Relaxed surfaces of MgCr2S4 (Fd-3m)

Miller indices refer to the conventional cell with roughly a = 10.2 Å. A slab's termination, or an adsorbate's site, needn't be the most stable one. Unless it was free, the lattice is the bulk crystal's, which may come from another functional.

A (311) slab (16 Cr, 8 Mg and 32 S atoms, net moment 48 μB), relaxed in r2SCAN with the first 22 atoms held:
56
Lattice="7.1978 0 0 -3.5989 11.9363 0 0 0 26.5967" pbc="T T F"
Cr 0 3.255 11.112
Cr 3.599 3.255 11.112
Cr 1.799 9.223 11.112
Mg -1.799 7.053 11.496
S 1.799 4.774 11.687
S 5.398 4.665 11.918
S 0.181 10.797 11.995
S 3.418 10.797 11.995
Cr 5.398 0.543 12.647
S -0.181 2.225 13.298
S 3.78 2.225 13.298
S 1.799 8.357 13.375
S -1.799 8.247 13.607
Mg 1.799 5.968 13.798
Cr 5.398 3.798 14.181
Cr 0 9.766 14.181
Cr 3.599 9.766 14.181
Mg 1.799 1.628 14.565
S 1.799 11.285 14.756
S -1.799 11.175 14.987
S -0.181 5.371 15.064
S 3.78 5.371 15.064
S 3.336 1.537 6.91
S -1.763 7.426 7.116
S 1.853 7.193 7.461
Mg 5.498 5.239 7.919
Cr 2.073 2.766 8.206
Cr 0.034 8.601 8.16
Cr 3.666 8.628 8.16
S -1.709 10.199 8.516
Mg 4.462 0.4 8.63
S 1.82 10.116 8.811
S 0.242 4.235 8.857
S 3.508 4.395 8.966
Cr 1.816 5.999 9.554
S 1.825 1.794 10.313
S 0.199 7.622 10.254
S 3.413 7.647 10.259
S 5.381 1.72 10.498
Mg -1.838 11.248 10.658
Cr -1.778 7.02 15.768
S 5.377 2.896 16.426
S 3.779 8.703 16.358
S -0.196 8.778 16.416
S 1.857 2.865 16.618
Mg 5.184 0.481 17.014
Cr 3.633 4.439 17.165
Cr -1.879 10.402 17.164
Cr -0.005 4.305 17.325
Mg 1.788 7.793 17.342
S 5.406 5.849 17.862
S 1.863 5.618 18.172
S 3.521 11.478 18.207
Cr 1.251 1.395 18.323
S -0.454 11.878 18.262
S 0.123 2.991 19.268

A (100) slab (16 Cr, 8 Mg and 32 S atoms, net moment 48 μB), relaxed in r2SCAN with the first 26 atoms held:
56
Lattice="7.1978 0 0 0 14.3957 0 0 0 24.4993" pbc="T T F"
S 3.599 0.181 10.849
S 3.599 3.418 10.849
S 3.599 7.379 10.849
S 3.599 10.616 10.849
Cr 1.799 1.799 10.977
Cr 5.398 1.799 10.977
Cr 1.799 8.997 10.977
Cr 5.398 8.997 10.977
S 0 0.181 11.105
S 0 3.418 11.105
S 0 7.379 11.105
S 0 10.616 11.105
Mg 3.599 5.398 12.25
Mg 3.599 12.596 12.25
S 1.618 1.799 13.394
S 5.579 1.799 13.394
S 1.618 8.997 13.394
S 5.579 8.997 13.394
Cr 0 0 13.522
Cr 0 3.599 13.522
Cr 0 7.198 13.522
Cr 0 10.797 13.522
S 1.618 5.398 13.65
S 5.579 5.398 13.65
S 1.618 12.596 13.65
S 5.579 12.596 13.65
Mg 7.197 0.407 8.203
S 1.917 12.839 8.174
S 5.279 12.836 8.176
S 2.056 5.476 8.258
S 5.144 5.477 8.26
S 1.962 1.853 8.516
S 5.235 1.853 8.51
S 2.001 9.092 8.544
S 5.197 9.093 8.543
Cr 3.599 0.077 8.566
Cr 3.601 3.781 8.569
Cr 3.6 7.291 8.565
Cr 3.599 10.814 8.565
Mg 0.002 5.432 9.547
Mg 0.001 12.361 9.597
Mg 3.761 1.801 14.839
Mg 3.602 8.994 14.962
Cr 1.716 5.394 15.932
Cr 5.304 5.371 15.931
Cr 1.721 12.601 15.932
Cr 5.302 12.628 15.931
S 7.141 3.719 15.993
S 7.101 6.941 15.96
S 7.102 11.056 15.956
S 7.147 14.28 15.979
S 3.541 6.878 16.209
S 3.543 11.117 16.206
S 3.349 3.656 16.344
S 3.355 14.334 16.341
Mg 1.44 1.809 16.406

A (211) slab (20 Cr, 10 Mg and 40 S atoms, net moment 60 μB), relaxed in r2SCAN with the first 22 atoms held:
70
Lattice="7.1978 0 0 0 17.631 0 0 0 24.7092" pbc="T T F"
S 1.799 16.088 11.107
Mg 5.398 0.735 11.316
Cr 1.799 2.939 11.316
Mg 5.398 5.142 11.316
S 5.398 7.568 11.316
Cr 5.398 11.754 11.316
S 5.398 15.94 11.316
S 1.799 7.42 11.525
S 3.78 13.297 12.25
S 7.017 13.297 12.25
Cr 0 8.816 12.355
Cr 3.599 8.816 12.355
S 0.181 4.334 12.459
S 3.418 4.334 12.459
S 5.398 10.211 13.185
S 1.799 1.691 13.394
Cr 1.799 5.877 13.394
S 1.799 10.063 13.394
Mg 1.799 12.489 13.394
Cr 5.398 14.693 13.394
Mg 1.799 16.896 13.394
S 5.398 1.543 13.602
S 5.398 1.903 7.033
S 1.799 1.545 7.342
Cr 5.398 6.137 7.717
Mg 5.398 17.266 7.699
S 3.765 7.648 8.007
S 7.031 7.648 8.007
Cr 0.037 2.786 8.275
Cr 3.562 2.786 8.275
S 0.14 16.134 8.345
S 3.459 16.134 8.345
S 5.398 4.272 9.028
S 1.799 4.208 9.168
Mg 1.799 6.699 9.186
S 1.799 13.495 9.201
Cr 1.799 17.531 9.19
Cr 5.398 8.771 9.347
S 5.398 13.25 9.428
Mg 1.799 11.258 9.645
S 0.207 1.519 10.197
S 3.392 1.519 10.197
Cr 3.619 14.668 10.214
Cr 7.178 14.668 10.214
S 3.793 10.192 10.361
S 7.004 10.192 10.361
S 0.157 7.357 14.272
S 3.442 7.357 14.272
Cr 0.028 3.002 14.417
Cr 3.571 3.002 14.417
S 3.793 16.139 14.538
S 7.004 16.139 14.538
S 1.799 4.365 15.268
S 5.398 4.301 15.424
Cr 1.799 8.864 15.357
S 5.398 13.455 15.521
Cr 5.398 17.614 15.498
Mg 5.398 8.126 15.625
Mg 5.398 11.039 15.577
S 1.799 13.37 15.676
S 3.691 1.542 16.429
S 7.105 1.542 16.429
Cr 0.023 14.777 16.399
Cr 3.576 14.777 16.399
S 3.617 9.638 16.529
S 7.18 9.638 16.529
Cr 5.398 2.874 17.121
Mg 1.799 0.284 17.163
S 5.398 16.083 17.354
S 1.799 15.686 17.727

A (511) slab (24 Cr, 12 Mg and 48 S atoms, net moment 72 μB), relaxed in r2SCAN with the first 30 atoms held:
84
Lattice="7.1978 0 0 -3.5989 18.7005 0 0 0 25.6581" pbc="T T F"
Cr 1.799 2.424 10.662
S -1.799 13.715 11.078
S 0.181 4.121 11.275
S 3.418 4.121 11.275
S 1.799 13.645 11.324
Mg 5.398 0.346 11.397
Cr 1.799 5.887 11.642
Cr 0 15.237 11.642
Cr 3.599 15.237 11.642
Mg -1.799 11.428 11.887
S 0.181 7.654 12.008
S 3.418 7.654 12.008
S -1.799 16.83 11.959
S 1.799 16.76 12.205
Cr 1.799 9.35 12.621
S 1.799 1.94 13.037
S 0.181 11.047 13.234
S 3.418 11.047 13.234
S 5.398 1.871 13.283
Mg 5.398 7.272 13.356
Cr 0 3.463 13.601
Cr 3.599 3.463 13.601
Cr 1.799 12.813 13.601
Mg -1.799 18.354 13.846
S 1.799 5.055 13.918
S 0.181 14.58 13.967
S 3.418 14.58 13.967
S 5.398 4.986 14.164
Cr 1.799 16.276 14.58
S 1.799 8.867 14.996
S 5.452 0.086 7.1
S -1.695 18.61 7.409
S 3.739 9.243 7.508
S 0.036 9.299 7.524
Cr 0.086 1.393 7.893
Cr 3.685 1.451 7.883
S 5.627 3.134 7.976
Cr -1.732 10.596 7.95
S -0.225 12.524 8.083
S 3.905 12.498 8.067
S 1.825 3.023 8.278
Mg 0.321 5.053 8.3
Mg 1.819 16.737 8.259
Cr -1.777 14.046 8.804
S 5.633 6.686 8.983
S 1.854 6.676 9.308
Mg 1.842 12.091 9.271
S -0.161 15.881 9.29
S 3.807 15.888 9.273
Cr 0.099 8.326 9.64
Cr 3.658 8.304 9.614
Cr -1.766 17.654 9.642
Mg 5.277 4.523 9.953
S 0.221 0.702 10.096
S 3.425 0.74 10.084
S -1.746 9.8 10.101
S 1.887 9.829 10.289
S 3.436 17.965 15.137
S 5.401 8.883 15.168
S 0.223 17.999 15.161
Mg -1.923 14.442 15.314
Cr 5.447 1.045 15.596
Cr 0.054 10.39 15.573
Cr 3.577 10.375 15.592
Mg 1.815 6.556 15.918
S 1.815 12.02 15.936
S -0.151 2.821 15.962
S 3.816 2.806 15.971
S -1.602 12.143 16.143
Cr 5.417 4.613 16.432
Mg 0.422 13.838 16.781
Mg 1.829 1.964 16.998
S 1.911 15.739 16.988
S 3.849 6.147 17.172
S -0.224 6.167 17.171
Cr 5.406 7.927 17.28
S -1.487 15.574 17.373
Cr 3.74 17.318 17.4
Cr 0.145 17.361 17.397
S 5.542 0.154 17.851
S 3.667 9.515 17.871
S -0.144 9.591 17.866
Cr -1.873 11.003 18.15
S -1.681 18.655 18.214

A (311) slab (16 Cr, 8 Mg and 32 S atoms, net moment 48 μB), relaxed in r2SCAN with the first 23 atoms held:
56
Lattice="7.1978 0 0 -3.5989 11.9363 0 0 0 25.9451" pbc="T T F"
Mg -1.799 11.394 10.729
Cr 0 3.255 11.112
Cr 3.599 3.255 11.112
Cr 1.799 9.223 11.112
Mg -1.799 7.053 11.496
S 1.799 4.774 11.687
S 5.398 4.665 11.918
S 0.181 10.797 11.995
S 3.418 10.797 11.995
Cr 5.398 0.543 12.647
S -0.181 2.225 13.298
S 3.78 2.225 13.298
S 1.799 8.357 13.375
S -1.799 8.247 13.607
Mg 1.799 5.968 13.798
Cr 5.398 3.798 14.181
Cr 0 9.766 14.181
Cr 3.599 9.766 14.181
Mg 1.799 1.628 14.565
S 1.799 11.285 14.756
S -1.799 11.175 14.987
S -0.181 5.371 15.064
S 3.78 5.371 15.064
S 0.1 1.563 7.172
S 3.499 1.563 7.172
S -1.799 7.35 7.247
S 1.799 7.19 7.492
Mg 5.398 5.079 7.883
Cr 1.799 2.502 8.13
Cr -0.024 8.601 8.218
Cr 3.623 8.601 8.218
Mg 5.398 0.628 8.348
S -1.799 10.126 8.656
S 1.799 10.117 8.843
S 0.212 4.293 8.933
S 3.387 4.293 8.933
Cr 1.799 5.977 9.555
S 0.208 7.627 10.303
S 3.391 7.627 10.303
S 1.799 1.843 10.358
S 5.398 1.734 10.558
Cr -1.799 7.037 15.735
S -0.175 8.704 16.384
S 3.774 8.704 16.384
S 5.398 2.901 16.542
S 1.799 2.928 16.642
Mg 5.398 0.408 17.006
Cr -0.027 4.453 17.18
Cr 3.626 4.453 17.18
Cr -1.799 10.304 17.153
Mg 1.799 7.777 17.362
S 5.398 5.868 17.872
Cr 1.799 1.231 18.215
S 1.799 5.603 18.232
S -3.431 11.577 18.307
S -0.168 11.577 18.307

A (531) slab (24 Cr, 12 Mg and 48 S atoms, net moment 72 μB), relaxed in r2SCAN with the first 32 atoms held:
84
Lattice="12.467 0 0 -2.0778 12.2926 0 0 0 24.6004" pbc="T T F"
S 4.156 3.969 10.428
S 10.598 3.899 10.558
S 9.455 9.815 10.601
S 3.221 10.133 10.774
Mg 8.311 11.941 10.838
Cr 8.311 7.727 11.053
Mg 8.311 3.512 11.268
S 0.934 5.32 11.332
S 7.168 5.638 11.505
S 6.025 11.555 11.548
S 0 11.484 11.678
Cr 0 3.161 11.913
Cr -1.039 9.307 11.913
Cr 5.195 9.307 11.913
S 10.389 7.13 12.149
S 5.299 0.684 12.322
S 4.365 7.06 12.279
S 11.533 1.002 12.495
Mg 4.156 2.81 12.559
Cr 2.078 10.888 12.774
Mg 2.078 6.673 12.989
S 7.168 8.481 13.052
S 0.934 8.799 13.225
S 1.869 2.423 13.269
S 8.311 2.353 13.398
Cr 1.039 0.176 13.634
Cr 7.272 0.176 13.634
Cr 6.234 6.322 13.634
S 4.156 10.291 13.869
S 11.533 3.845 14.042
S 10.598 10.221 13.999
S 5.299 4.163 14.215
S 9.58 3.188 7.127
S 3.086 3.503 7.461
S -1.04 10.962 7.775
Cr 8.409 1.297 7.912
S 4.921 11.723 7.897
Mg 8.42 5.064 8.02
S 6.069 5.104 8.096
S -0.037 5.076 8.203
S 10.337 0.232 8.521
Cr 4.961 3.034 8.527
Cr 11.417 3.023 8.587
Cr 10.609 9.195 8.698
S 3.238 6.545 8.762
Mg 6.676 10.52 8.831
S 4.307 0.826 8.901
S 9.483 7.01 8.984
Cr 2.043 4.512 9.266
Mg 2.028 0.203 9.397
Mg 2.209 8.504 9.394
S 7.107 2.179 9.588
S 0.89 2.387 9.786
S -0.122 8.316 9.892
S 6.27 8.378 9.9
Cr 6.152 0.044 10.112
Cr 5.177 6.115 10.083
Cr -1.015 6.11 10.169
Mg 10.458 6.02 14.351
Cr 10.46 1.776 14.513
S 0.935 11.606 14.795
S 7.26 11.888 14.85
S 8.108 5.578 14.953
Mg 8.344 9.618 14.971
S 2.158 5.552 15.122
Cr 0.001 9.415 15.269
Cr 1.009 3.342 15.435
Cr 7.317 3.364 15.394
S 0.021 1.151 15.611
Mg 3.544 8.762 15.634
S 6.39 1.071 15.743
S 5.162 6.986 15.724
Mg 4.005 1.104 15.995
S -1.276 7.617 16.001
Cr 4.229 4.803 16.148
S 9.327 2.599 16.502
Cr 0.624 6.507 16.609
Cr 8.438 0.567 16.715
Cr 7.139 6.573 16.802
S 2.957 2.975 16.853
S 1.579 8.736 16.907
S 7.929 8.606 17.107
S 6.263 4.391 17.323
S 0.063 4.504 17.252

A (110) slab (12 Cr, 6 Mg and 24 S atoms, net moment 36 μB), relaxed in r2SCAN with the first 14 atoms held:
42
Lattice="7.1978 0 0 0 10.1793 0 0 0 23.4983" pbc="T T F"
Cr 0 0 10.759
Cr 3.599 0 10.759
S 3.78 2.417 10.759
S 7.017 2.417 10.759
Mg 1.799 3.817 10.759
Mg 5.398 6.362 10.759
S 0.181 7.762 10.759
S 3.418 7.762 10.759
S 5.398 0.128 12.377
S 1.799 10.051 12.377
Cr 5.398 2.545 12.558
Cr 1.799 7.634 12.558
S 5.398 4.962 12.739
S 1.799 5.218 12.739
S 3.802 2.792 7.075
S 6.995 2.792 7.075
S 0.203 7.387 7.075
S 3.396 7.387 7.075
Cr 0 5.09 7.423
Cr 3.599 5.09 7.423
Mg 1.799 1.765 7.692
Mg 5.398 8.414 7.692
S 5.398 4.926 8.825
S 1.799 5.253 8.825
Cr 5.398 2.535 8.889
Cr 1.799 7.644 8.889
S 5.398 0.133 9.121
S 1.799 10.046 9.121
S 3.703 2.659 14.294
S 7.094 2.659 14.294
S 0.104 7.52 14.294
S 3.495 7.52 14.294
Cr 0 5.09 14.398
Cr 3.599 5.09 14.398
Mg 1.799 1.034 14.596
Mg 5.398 9.145 14.596
Cr 5.398 2.566 15.827
Cr 1.799 7.614 15.827
S 5.398 4.909 16.012
S 1.799 5.27 16.012
S 5.398 0.458 16.474
S 1.799 9.721 16.474

A (210) slab (20 Cr, 10 Mg and 40 S atoms, net moment 60 μB), relaxed in r2SCAN with the first 28 atoms held:
70
Lattice="10.1793 0 0 -5.0896 11.3808 0 0 0 25.3034" pbc="T T F"
Mg 6.362 2.845 10.574
S -0.128 6.771 10.972
Cr 0 1.138 11.143
S 2.417 1.31 11.086
Cr -2.545 6.828 11.143
S 7.762 0.966 11.2
S 5.218 6.886 11.315
Mg -1.272 10.812 11.712
S 0.128 3.357 12.11
S 2.673 9.276 12.224
Cr 2.545 3.414 12.281
S -2.673 8.933 12.339
Cr 5.09 9.105 12.281
S 4.962 3.471 12.453
Mg 1.272 7.398 12.85
S 4.962 11.324 13.248
Cr 7.634 0 13.419
Cr 5.09 5.69 13.419
S 7.506 5.862 13.362
S 2.673 5.519 13.477
S 5.218 0.057 13.591
Mg -1.272 3.983 13.988
S 5.218 7.909 14.386
S 2.673 2.448 14.5
S 7.506 2.104 14.615
Cr 5.09 2.276 14.558
Cr -2.545 7.967 14.558
S -0.128 8.024 14.729
S 5.53 5.745 7.389
S 2.836 0.35 7.506
S 2.329 11.118 7.681
S -0.141 5.744 7.852
Cr 5.14 0.151 8.018
Cr -2.554 5.845 7.979
Mg 8.164 1.731 8.563
S 5.094 2.375 8.572
Mg -3.445 10.01 8.572
S 2.397 8.041 8.821
S -2.326 7.912 8.949
Cr 2.694 2.241 8.961
S 0.225 2.356 8.972
Cr 0.11 7.813 8.957
Mg 3.997 6.245 9.214
S 0.127 10.081 9.831
S 7.856 4.627 9.929
Cr 2.533 10.122 9.926
S 2.51 4.388 10.015
Cr 0.09 4.559 9.962
S 4.96 10.297 10.135
Mg 1.248 0.595 15.193
S 4.944 4.5 15.554
S 2.446 10.401 15.646
S -2.381 10.086 15.684
Cr 0.034 10.287 15.748
Cr 2.498 4.565 15.785
S 0.091 4.666 15.855
Mg 3.929 8.509 16.49
S 5.237 1.114 16.68
Cr 7.611 1.182 16.722
S -2.343 6.886 16.743
Cr 0.094 6.97 16.745
S 2.373 6.672 16.915
S -0.238 0.872 17.052
Mg 6.679 4.805 17.164
Cr 0.024 3.044 17.501
Cr -2.576 8.968 17.692
S 2.15 3.401 17.821
S -0.163 9.055 17.822
S 7.921 3.08 18.172
S 5.496 8.997 18.272

A (111) slab (16 Cr, 8 Mg and 32 S atoms, net moment 48 μB), relaxed in r2SCAN:
56
Lattice="7.1978 0 0 0 12.467 0 0 0 26.074" pbc="T T F"
Cr 5.398 3.118 7.557
S 1.799 7.559 8.521
S 0.201 10.337 8.609
S 3.398 10.337 8.609
S 5.398 1.182 8.692
S 3.677 4.064 8.651
S 7.12 4.064 8.651
S 5.398 7.274 8.731
S 1.799 1.057 8.82
Mg 1.799 5.439 9.444
Mg 5.398 11.257 9.36
Cr 0.024 8.36 9.888
Cr 3.575 8.36 9.888
Cr 5.398 5.263 10.006
Cr 1.799 11.407 9.972
Cr 0.043 2.041 10.09
Cr 3.556 2.041 10.09
S 1.799 9.341 11.206
S 5.398 3.144 11.253
S 3.714 6.321 11.388
S 7.082 6.321 11.388
S 5.398 9.203 11.417
S 0.154 0.084 11.507
S 3.445 0.084 11.507
S 1.799 2.93 11.505
Mg 1.799 5.2 12.492
Mg 5.398 11.413 12.52
Cr 5.398 7.308 12.985
Cr 1.799 1.004 13.089
Mg 5.398 3.111 13.582
Mg 1.799 9.366 13.554
S 5.398 5.381 14.569
S 3.753 8.228 14.567
S 7.044 8.228 14.567
S 0.116 1.99 14.686
S 3.483 1.99 14.686
S 1.799 11.575 14.657
S 1.799 5.167 14.821
S 5.398 11.438 14.868
Cr 3.642 6.271 15.984
Cr 7.154 6.271 15.984
Cr 1.799 3.049 16.068
Cr 5.398 9.371 16.102
Cr 3.623 12.419 16.186
Cr 7.174 12.419 16.186
Mg 5.398 2.872 16.63
Mg 1.799 9.522 16.714
S 1.799 1.038 17.343
S 5.398 7.255 17.254
S 0.078 4.247 17.423
S 3.521 4.247 17.423
S 1.799 7.129 17.382
S 3.8 10.441 17.465
S 6.997 10.441 17.465
S 5.398 0.753 17.553
Cr 1.799 5.193 18.517

A (100) slab (8 Cr, 4 Mg and 16 S atoms, net moment 24 μB), relaxed in r2SCAN with the first 14 atoms held:
28
Lattice="7.1978 0 0 0 7.1978 0 0 0 23.3548" pbc="T T F"
S 1.799 1.98 9.705
S 1.799 5.217 9.705
Cr 0 3.599 9.833
Cr 3.599 3.599 9.833
S 5.398 1.98 9.961
S 5.398 5.217 9.961
Mg 1.799 0 11.105
S 3.78 3.599 12.25
S 7.017 3.599 12.25
Cr 5.398 1.799 12.378
Cr 5.398 5.398 12.378
S 3.78 0 12.506
S 7.017 0 12.506
Mg 1.799 3.599 13.65
S 0.263 0 7.11
S 3.331 0 7.115
Cr 1.798 1.779 7.437
S 3.399 3.599 7.445
Cr 1.798 5.419 7.437
S 0.19 3.599 7.459
Mg 5.398 0 8.356
Cr 3.326 0 14.836
Cr 7.027 0 14.798
S 5.242 1.612 14.903
S 5.242 5.586 14.903
Mg 6.604 3.599 15.112
S 1.488 1.673 15.167
S 1.488 5.524 15.167

A (531) slab (24 Cr, 12 Mg and 48 S atoms, net moment 72 μB), relaxed in r2SCAN with the first 31 atoms held:
84
Lattice="12.467 0 0 -2.0778 12.2926 0 0 0 24.5139" pbc="T T F"
S 10.389 7.13 10.471
S 5.299 0.684 10.644
S 4.365 7.06 10.601
S 11.533 1.002 10.818
Mg 4.156 2.81 10.881
Cr 2.078 10.888 11.096
Mg 2.078 6.673 11.311
S 7.168 8.481 11.375
S 0.934 8.799 11.548
S 1.869 2.423 11.591
S 8.311 2.353 11.721
Cr 1.039 0.176 11.957
Cr 7.272 0.176 11.957
Cr 6.234 6.322 11.957
S 4.156 10.291 12.192
S 10.598 10.221 12.322
S 11.533 3.845 12.365
S 5.299 4.163 12.538
Mg 10.389 5.971 12.602
Cr 10.389 1.756 12.817
Mg 8.311 9.834 13.032
S 0.934 11.642 13.096
S 8.102 5.584 13.312
S 7.168 11.96 13.269
S 2.078 5.514 13.442
Cr 1.039 3.337 13.677
Cr 7.272 3.337 13.677
Cr 0 9.483 13.677
S 0 1.16 13.913
S 6.442 1.089 14.042
S 5.299 7.006 14.086
S 4.604 0.185 7.046
S 3.364 6.446 7.124
S 9.362 6.735 7.516
Mg 2.167 8.315 7.946
S 7.556 1.73 7.978
Cr 2.343 4.516 7.998
S 1.111 2.547 8.081
S -0.179 8.286 8.147
Mg 2.665 0.764 8.234
S 6.22 8.287 8.248
Cr 6.191 0.147 8.55
Cr 5.201 6.185 8.635
Cr 11.209 6.203 8.57
S 4.372 3.924 8.751
S 10.652 3.961 8.868
S 9.457 9.772 8.872
S 3.265 10.109 9.118
Cr 8.28 7.711 9.312
Mg 8.309 11.71 9.439
Mg 8.37 3.428 9.49
S 0.925 5.34 9.612
S 7.183 5.592 9.854
S 5.987 11.501 9.887
S 0 11.494 9.991
Cr -1.06 9.289 10.148
Cr 0.01 3.184 10.167
Cr 5.214 9.277 10.214
S -0.885 7.286 14.239
Mg 4.267 9.231 14.398
Cr 4.214 4.933 14.544
S 9.24 2.528 14.816
S 3.098 2.777 14.923
Mg 4.16 0.527 14.983
S 1.895 8.746 15.003
S 8.294 8.575 15.148
Cr 8.33 0.368 15.3
Cr 7.295 6.367 15.317
Cr 1.113 6.503 15.453
S 6.25 4.298 15.66
S 0.106 4.237 15.799
S -1.146 10.123 15.778
Mg 9.971 12.133 15.831
Mg 10.229 4.251 16.117
S 5.251 10.691 16.095
Cr 10.441 7.913 16.156
S 3.137 5.788 16.548
Cr 7.385 10.119 16.616
Cr 2.18 3.764 16.792
Cr 0.866 9.719 16.823
S 9.083 6.116 16.906
S 10.025 0.022 17.052
S 1.716 11.729 17.099
S -0.016 7.541 17.357

A (211) slab (20 Cr, 10 Mg and 40 S atoms, net moment 60 μB), relaxed in r2SCAN with the first 34 atoms held:
70
Lattice="7.1978 0 0 0 17.631 0 0 0 26.787" pbc="T T F"
Cr 5.398 0 11.316
S 5.398 4.186 11.316
Mg 5.398 6.612 11.316
Cr 1.799 8.816 11.316
Mg 5.398 11.019 11.316
S 5.398 13.445 11.316
S 1.799 13.297 11.525
S 3.78 1.543 12.25
S 7.017 1.543 12.25
Cr 0 14.693 12.355
Cr 3.599 14.693 12.355
S 0.181 10.211 12.459
S 3.418 10.211 12.459
S 5.398 16.088 13.185
Mg 1.799 0.735 13.394
Cr 5.398 2.939 13.394
Mg 1.799 5.142 13.394
S 1.799 7.568 13.394
Cr 1.799 11.754 13.394
S 1.799 15.94 13.394
S 5.398 7.42 13.602
S 0.181 13.297 14.328
S 3.418 13.297 14.328
Cr 0 8.816 14.432
Cr 3.599 8.816 14.432
S 3.78 4.334 14.537
S 7.017 4.334 14.537
S 1.799 10.211 15.262
S 5.398 1.691 15.471
Cr 5.398 5.877 15.471
S 5.398 10.063 15.471
Mg 5.398 12.489 15.471
Cr 1.799 14.693 15.471
Mg 5.398 16.896 15.471
Cr 1.799 3.476 7.587
S 0.084 4.592 8.372
S 3.515 4.592 8.372
S 1.799 1.777 9.036
S 5.398 1.557 9.415
Cr 1.799 5.934 9.516
Cr 5.398 14.883 9.52
S 0.201 7.529 10.147
S 3.398 7.529 10.147
Cr 3.657 2.975 10.25
Cr 7.14 2.975 10.25
S 3.674 16.148 10.364
S 7.123 16.148 10.364
Mg 1.799 17.56 10.472
S 1.799 4.287 11.146
S 1.799 1.537 15.664
S 3.772 7.422 16.34
S 7.025 7.422 16.34
Cr 3.608 2.952 16.578
Cr 7.188 2.952 16.578
S 0.209 16.115 16.576
S 3.39 16.115 16.576
Mg 1.799 6.232 16.706
S 5.398 4.346 17.344
Mg 1.799 11.222 17.291
Cr 1.799 0.071 17.597
S 1.799 4.098 17.6
S 1.799 13.484 17.655
S 5.398 13.323 17.787
S 0.138 1.478 18.42
S 3.461 1.478 18.42
Cr 3.644 14.83 18.484
Cr 7.152 14.83 18.484
Mg 5.398 0.382 19.14
S 1.799 16.079 19.423
S 5.398 15.752 19.754

A (511) slab (24 Cr, 12 Mg and 48 S atoms, net moment 72 μB), relaxed in r2SCAN with the first 37 atoms held:
84
Lattice="7.1978 0 0 -3.5989 18.7005 0 0 0 27.6171" pbc="T T F"
S 1.799 8.867 11.494
S 5.398 8.797 11.74
S 0.181 17.973 11.691
S 3.418 17.973 11.691
Mg -1.799 14.199 11.813
Cr 5.398 1.039 12.058
Cr 0 10.389 12.058
Cr 3.599 10.389 12.058
Mg 1.799 6.58 12.302
S -0.181 2.805 12.424
S 3.78 2.805 12.424
S 1.799 11.981 12.375
S -1.799 11.912 12.621
Cr 5.398 4.502 13.037
S 1.799 15.793 13.453
S -0.181 6.199 13.65
S 3.78 6.199 13.65
S -1.799 15.723 13.699
Mg 1.799 2.424 13.772
Cr 5.398 7.965 14.017
Cr 0 17.315 14.017
Cr 3.599 17.315 14.017
S 5.398 0.207 14.334
Mg 1.799 13.506 14.261
S -0.181 9.731 14.383
S 3.78 9.731 14.383
S 1.799 0.137 14.58
Cr -1.799 11.428 14.996
S 5.398 4.018 15.412
S -0.181 13.125 15.609
S 3.78 13.125 15.609
S 1.799 3.949 15.658
Mg 1.799 9.35 15.731
Cr 0 5.541 15.976
Cr 3.599 5.541 15.976
Cr -1.799 14.891 15.976
Mg 5.398 1.732 16.22
Cr 1.799 3.008 7.464
S 0.085 4.323 7.79
S 3.514 4.323 7.79
Cr 1.799 6.01 8.419
S 0.252 7.736 8.483
S 3.346 7.736 8.483
Cr 1.799 9.386 9.273
S 1.799 1.946 9.448
Mg 5.398 7.386 9.695
S 0.177 11.082 9.748
S 3.422 11.082 9.748
S 5.398 1.859 9.781
Cr -0.072 3.491 10.111
Cr 3.671 3.491 10.111
Cr 1.799 12.744 10.231
S 1.799 5.004 10.507
S 0.221 14.595 10.474
S 3.378 14.595 10.474
Mg -1.799 18.564 10.574
S 5.398 5.033 10.664
Cr 1.799 16.107 11.174
S 5.398 7.087 16.257
S 1.799 7.088 16.355
S -0.193 16.671 16.504
S 3.792 16.671 16.504
Cr -1.799 18.575 16.984
S -1.799 10.95 17.528
S 0.2 1.522 17.552
S 3.399 1.522 17.552
S 1.799 10.894 17.674
Cr 0.099 12.494 17.806
Cr 3.499 12.494 17.806
Mg 5.398 8.663 17.875
Mg 1.799 16.345 17.941
Cr 1.799 3.358 18.012
S 0.155 5.026 18.298
S 3.443 5.026 18.298
S -1.799 13.878 18.373
S 1.799 13.941 18.512
Mg -1.799 16.157 18.495
Mg 5.398 4.012 19.06
S -1.799 18.172 19.518
S 1.799 18.005 19.662
Cr -0.042 0.967 19.79
Cr 3.641 0.967 19.79
S 1.799 2.463 20.265
S 5.398 2.275 20.644

A (111) slab (8 Cr, 4 Mg and 16 S atoms, net moment 24 μB), relaxed in r2SCAN with the first 11 atoms held:
28
Lattice="7.1978 0 0 -3.5989 6.2335 0 0 0 25.3394" pbc="T T F"
S 1.799 3.117 11.346
S 3.78 0.104 11.494
S 7.017 0.104 11.494
S 5.398 2.908 11.494
Mg -1.799 5.195 12.302
Cr 5.398 1.039 13.037
Mg 1.799 3.117 13.772
S -0.181 1.973 14.58
S 3.78 1.973 14.58
S 1.799 5.404 14.58
S -1.799 5.195 14.728
Cr 1.799 3.117 7.408
S 1.799 1.197 8.663
S 0.137 4.077 8.663
S 3.462 4.077 8.663
S 5.398 1.039 8.813
Mg -1.799 5.195 9.324
Cr -0.022 2.065 10.076
Cr 3.621 2.065 10.076
Cr 1.799 5.22 10.076
Cr 3.601 0.001 16.032
Cr 7.195 0.001 16.032
Cr 5.398 3.114 16.032
S 5.398 1.039 17.249
S 1.799 0.808 17.326
S -0.2 4.271 17.326
S 3.799 4.271 17.326
Mg 1.799 3.117 17.608
